Relaxed surfaces of Sr2Rh12Sn7 (P-6)

Miller indices refer to the conventional cell with roughly a = 10.2 Å, c = 4.2 Å. A slab's termination, or an adsorbate's site, needn't be the most stable one. Unless it was free, the lattice is the bulk crystal's, which may come from another functional.

A (10-10) slab (48 Rh, 28 Sn and 8 Sr atoms), relaxed in PBEsol with the first 42 atoms held:
84
Lattice="8.4612 0 0 0 10.2128 0 0 0 33.089" pbc="T T F"
Sn 2.115 2.607 12.611
Sn 6.346 2.607 12.611
Sr 0 0 12.861
Sr 4.231 0 12.861
Rh 2.115 7.499 13.157
Rh 6.346 7.499 13.157
Sn 0 5.728 13.261
Sn 4.231 5.728 13.261
Rh 0 3.227 14.022
Rh 4.231 3.227 14.022
Rh 2.115 1.614 15.063
Rh 6.346 1.614 15.063
Rh 0 7.593 15.075
Rh 4.231 7.593 15.075
Sn 2.115 9.125 15.243
Sn 6.346 9.125 15.243
Sr 2.115 5.106 15.809
Sr 6.346 5.106 15.809
Rh 0 0.039 16.234
Rh 4.231 0.039 16.234
Sn 0 2.589 16.545
Sn 4.231 2.589 16.545
Sn 0 7.002 17.621
Sn 4.231 7.002 17.621
Rh 2.115 1.508 17.892
Rh 6.346 1.508 17.892
Rh 2.115 8.71 17.884
Rh 6.346 8.71 17.884
Rh 0 4.499 18.33
Rh 4.231 4.499 18.33
Sn 0 0 18.757
Sn 4.231 0 18.757
Rh 2.115 6.207 19.207
Rh 6.346 6.207 19.207
Sn 2.115 3.587 19.573
Sn 6.346 3.587 19.573
Rh 0 8.008 19.985
Rh 4.231 8.008 19.985
Rh 0 2.165 20.053
Rh 4.231 2.165 20.053
Rh 2.115 10.208 20.495
Rh 6.346 10.208 20.495
Sn 0 7.722 7.981
Sn 0 1.913 8.886
Sn 4.231 1.864 8.978
Sn 4.231 5.213 9.187
Rh 2.059 6.644 9.233
Rh 6.402 6.644 9.233
Sn 0 5.075 9.344
Rh 2.144 3.581 9.423
Rh 6.318 3.581 9.423
Rh 4.231 9.575 9.625
Rh 0 9.656 9.662
Rh 2.108 1.124 10.46
Rh 6.353 1.124 10.46
Sn 2.138 8.689 10.827
Sn 6.324 8.689 10.827
Rh 0 7.137 11.11
Rh 4.231 7.094 11.09
Rh 0 3.183 11.203
Rh 4.231 3.306 11.203
Rh 2.097 5.196 11.597
Rh 6.364 5.196 11.597
Sn 2.089 7.737 21.473
Sn 6.372 7.737 21.473
Sr 0 5.061 21.65
Sr 4.231 5.1 21.786
Sn 0 0.299 22.016
Sn 4.231 0.53 22.027
Rh 2.149 2.335 22.014
Rh 6.312 2.335 22.014
Rh 4.231 8.341 22.892
Rh 0 7.905 23.17
Rh 0 2.432 23.518
Rh 4.231 2.629 23.564
Rh 2.255 6.616 23.826
Rh 6.206 6.616 23.826
Sn 1.947 3.937 24.333
Sn 6.515 3.937 24.333
Sr 2.103 10.09 24.444
Sr 6.359 10.09 24.444
Rh 0 5.693 24.564
Rh 4.231 4.864 24.992
Sn 4.231 7.404 25.37

A (10-10) slab (24 Rh, 14 Sn and 4 Sr atoms), relaxed in PBEsol with the first 19 atoms held:
42
Lattice="4.2306 0 0 0 10.2128 0 0 0 32.0125" pbc="T T F"
Rh 2.115 7.499 12.081
Sn 0 5.728 12.185
Rh 0 3.227 12.946
Rh 2.115 1.614 13.987
Rh 0 7.593 13.998
Sn 2.115 9.125 14.166
Sr 2.115 5.106 14.732
Rh 0 0.039 15.157
Sn 0 2.589 15.468
Sn 0 7.002 16.545
Rh 2.115 1.508 16.816
Rh 2.115 8.71 16.807
Rh 0 4.499 17.253
Sn 0 0 17.681
Rh 2.115 6.207 18.13
Sn 2.115 3.587 18.496
Rh 0 8.008 18.908
Rh 0 2.165 18.976
Rh 2.115 10.208 19.419
Sn 0 1.924 7.95
Sn 0 5.315 8.092
Rh 2.115 6.79 8.191
Rh 2.115 3.694 8.329
Rh 0 9.61 8.6
Rh 2.115 1.223 9.427
Sn 2.115 8.795 9.803
Rh 0 7.182 10.044
Rh 0 3.449 10.105
Rh 2.115 5.331 10.441
Sn 2.115 2.795 11.53
Sr 0 0.139 11.797
Sn 2.115 7.704 20.422
Sr 0 5.063 20.763
Sn 0 0.488 20.925
Rh 2.115 2.338 20.923
Rh 0 8.292 21.839
Rh 0 2.513 22.511
Rh 2.115 6.582 22.876
Sn 2.115 3.79 23.343
Sr 2.115 0.056 23.413
Rh 0 4.967 24.003
Sn 0 7.461 24.263

A (11-20) slab (36 Rh, 21 Sn and 6 Sr atoms), relaxed in PBEsol with the first 27 atoms held:
63
Lattice="4.2306 0 0 0 17.689 0 0 0 30.137" pbc="T T F"
Sn 0 0.401 12.224
Sr 2.115 2.948 12.846
Sr 0 8.845 12.846
Rh 0 12.218 12.806
Sn 0 14.741 12.846
Rh 2.115 16.479 12.851
Rh 0 5.469 13.453
Sn 2.115 11.226 13.933
Rh 2.115 13.868 14.349
Sn 2.115 6.712 14.365
Rh 0 1.162 14.725
Rh 0 15.968 15.051
Sn 2.115 17.44 15.346
Sn 0 3.684 15.363
Rh 0 11.059 15.465
Rh 2.115 9.141 15.56
Rh 0 7.192 15.787
Sn 0 13.605 16.057
Rh 2.115 2.202 16.339
Rh 2.115 5.031 16.445
Rh 2.115 15.19 16.852
Sn 0 9.245 17.331
Rh 0 3.373 17.913
Sr 0 0 17.952
Sn 0 5.896 17.952
Rh 2.115 7.634 17.957
Sr 2.115 11.793 17.952
Sn 0 6.616 7.368
Sr 2.115 11.47 7.847
Rh 2.115 8.078 7.996
Sr 0 0.243 8.179
Rh 0 4.155 8.35
Rh 0 14.217 8.415
Sn 2.115 2.769 9.021
Rh 2.115 5.635 9.044
Sn 2.115 15.465 9.211
Rh 0 9.965 9.391
Rh 0 7.278 9.89
Sn 0 12.462 10.251
Rh 2.115 0.325 10.374
Sn 2.115 8.727 10.427
Rh 0 2.268 10.469
Rh 0 16.032 10.652
Sn 0 4.882 10.899
Rh 2.115 11.126 11.237
Rh 2.115 13.913 11.382
Rh 2.115 6.386 11.688
Rh 0 14.131 18.644
Sn 2.115 2.396 19.076
Rh 2.115 5.035 19.356
Sn 2.115 15.655 19.358
Rh 0 9.549 19.837
Rh 0 6.806 20.297
Rh 0 1.902 20.517
Rh 2.115 0.186 20.614
Rh 2.115 10.758 20.723
Sn 2.115 8.183 20.784
Rh 2.115 13.593 20.759
Sn 0 12.214 20.89
Rh 0 15.269 21.021
Sn 0 4.353 21.215
Rh 2.115 5.781 21.84
Sn 0 17.555 22.118

A (12-31) slab (48 Rh, 28 Sn and 8 Sr atoms), relaxed in PBEsol with the first 39 atoms held:
84
Lattice="11.0543 0 0 1.4794 13.1797 0 0 0 25.1766" pbc="T T F"
Sn 11.034 4.919 10.6
Rh 8.874 0.46 10.78
Sn 7.222 2.484 10.936
Rh 3.999 13.087 10.881
Rh 10.798 7.491 11.024
Sr 7.816 5.796 11.057
Rh 8.497 9.18 11.15
Rh 6.233 10.968 11.189
Rh 3.777 9.436 11.365
Rh 5.099 3.852 11.526
Rh 4.499 6.673 11.451
Sr 11.724 10.672 11.494
Rh 5.301 0.767 11.648
Sn 8.589 11.9 11.614
Sn 0.132 0.695 11.949
Sn 3.099 2.368 11.931
Rh 9.642 2.982 11.88
Rh 2.284 4.982 11.953
Sn 2.054 7.69 12.231
Sn 4.383 11.432 12.946
Rh 10.497 5.464 13.078
Sn 9.415 7.817 13.222
Rh 7.255 3.358 13.403
Rh 0.901 2.805 13.504
Sn 5.603 5.382 13.559
Rh 9.179 10.389 13.647
Sr 6.197 8.693 13.68
Rh 3.135 0.686 13.812
Rh 6.878 12.078 13.773
Rh 2.158 12.334 13.988
Sr 8.626 0.39 14.117
Rh 3.48 6.75 14.149
Rh 2.88 9.571 14.074
Sn 5.491 1.618 14.236
Rh 3.682 3.665 14.271
Rh 8.023 5.88 14.503
Sn 9.567 3.592 14.572
Sn 1.479 5.266 14.554
Rh 11.72 7.88 14.575
Sn 7.666 5.703 7.729
Sn 1.784 2.051 8.014
Rh 4.202 12.887 8.051
Rh 1.128 4.567 8.332
Sn 10.3 12.699 8.328
Sr 9.477 2.846 8.403
Rh 7.579 8.216 8.492
Rh 10.061 6.209 8.579
Rh 5.654 10.249 8.616
Rh 11.785 10.636 8.567
Rh 6.82 1.178 8.787
Sr 2.29 7.657 8.818
Rh 6.174 3.808 8.925
Sn 10.024 8.83 8.9
Rh 5.451 6.389 8.981
Rh 8.446 11.002 9.11
Sn 6.421 12.696 9.19
Rh 0.209 0.121 9.272
Sn 3.177 10.953 9.295
Rh 4.064 2.061 9.438
Sn 3.549 4.654 9.489
Rh 1.072 2.595 10.457
Sn 6.027 8.487 10.456
Sn 11.497 10.521 14.656
Sn 1.286 1.237 15.659
Rh 9.042 8.41 15.719
Sn 7.764 10.801 15.928
Rh 10.29 5.908 15.989
Rh 5.342 6.068 16.092
Rh 5.894 0.182 16.345
Rh 3.829 1.806 16.322
Sn 3.913 8.325 16.294
Rh 0.935 3.69 16.422
Sr 4.489 11.648 16.432
Rh 12.169 12.456 16.42
Rh 9.927 1.925 16.562
Rh 6.424 8.704 16.648
Sr 6.921 3.26 16.729
Rh 2.074 6.525 16.715
Rh 1.815 9.8 16.655
Sn 3.489 4.32 16.94
Rh 10.197 10.665 16.877
Sn 7.803 6.528 17.017
Sn 8.314 0.021 17.403
Sn 11.073 8.086 17.359

A (21-31) slab (48 Rh, 28 Sn and 8 Sr atoms), relaxed in PBEsol with the first 35 atoms held:
84
Lattice="11.0543 0 0 -1.4794 13.1797 0 0 0 25.1703" pbc="T T F"
Sn -0.885 12.731 10.596
Rh 6.916 2.138 10.66
Rh 5.275 12.26 10.725
Sr 0.81 5.406 10.819
Rh 9.228 0.54 10.997
Rh 6.3 5.132 11.144
Rh 0.561 2.093 11.22
Sn 9.303 3.279 11.337
Sr 7.956 10.282 11.256
Rh 4.134 2.987 11.439
Sn 8.151 6.926 11.431
Rh 2.717 0.274 11.898
Sn 3.944 5.647 12.029
Rh 5.655 7.813 11.992
Rh 0.219 10.762 12.09
Rh -0.678 8.053 12.224
Rh 4.974 10.418 12.946
Rh 5.532 0.811 12.98
Sn 6.337 3.427 13.004
Sn 2.664 11.638 13.024
Sn 6.357 12.638 13.052
Sn 2.213 2.449 13.219
Rh 8.374 1.978 13.348
Rh 8.535 5.036 13.282
Sr 2.429 8.304 13.441
Rh -0.207 3.438 13.62
Rh 2.181 4.991 13.843
Rh 7.919 8.029 13.767
Sr 0 0 13.879
Sn -0.132 6.176 13.96
Rh 5.753 5.884 14.062
Sn 9.77 9.824 14.054
Rh 4.336 3.172 14.521
Rh 7.275 10.711 14.615
Sn 5.564 8.545 14.652
Sn 1.573 10.913 7.603
Sn 3.02 6.833 7.753
Sn 10.362 6.127 7.855
Rh 0.866 8.278 7.946
Rh 1.476 4.788 8.017
Sn 8.519 9.821 7.955
Rh 3.626 9.402 8.167
Rh 5.047 1.829 8.334
Sr 10.396 2.275 8.321
Rh 3.804 12.15 8.358
Rh 6.07 10.772 8.49
Sn 7.483 0.421 8.559
Sr 6.28 7.366 8.633
Sn 6.424 3.947 8.776
Rh 8.278 12.304 8.799
Rh 2.625 0.048 8.956
Sn 2.587 2.712 9.202
Rh -0.41 10.604 9.205
Rh 4.037 4.941 9.338
Rh 8.664 5.113 9.532
Rh 9.575 7.973 9.478
Rh 3.325 7.514 10.28
Rh 2.394 11.088 10.372
Sn 4.727 0.574 10.454
Sn 1.032 8.797 10.451
Sn 4.708 9.714 10.477
Rh 3.369 0.519 14.661
Rh 0.936 11.113 14.863
Rh 7.24 3.676 15.454
Rh 8.145 0.065 15.586
Sn 5.984 1.385 15.623
Sn 9.484 2.359 15.778
Sn 3.733 5.663 15.817
Sn 7.855 6.184 15.846
Rh 9.957 7.829 15.843
Rh 10.042 4.895 15.915
Rh 1.274 6.528 16.098
Sr 3.977 11.284 16.103
Rh 3.435 8.267 16.321
Rh 7.665 8.868 16.429
Rh -1.152 10.647 16.512
Sr 1.494 3.277 16.625
Sn 1.032 9.131 16.641
Rh 5.677 7.091 16.804
Sn 0.513 12.879 16.818
Rh 10.546 0.234 16.866
Rh 3.827 1.663 16.914
Rh 5.162 3.882 16.933
Sn 7.482 11.36 17.216
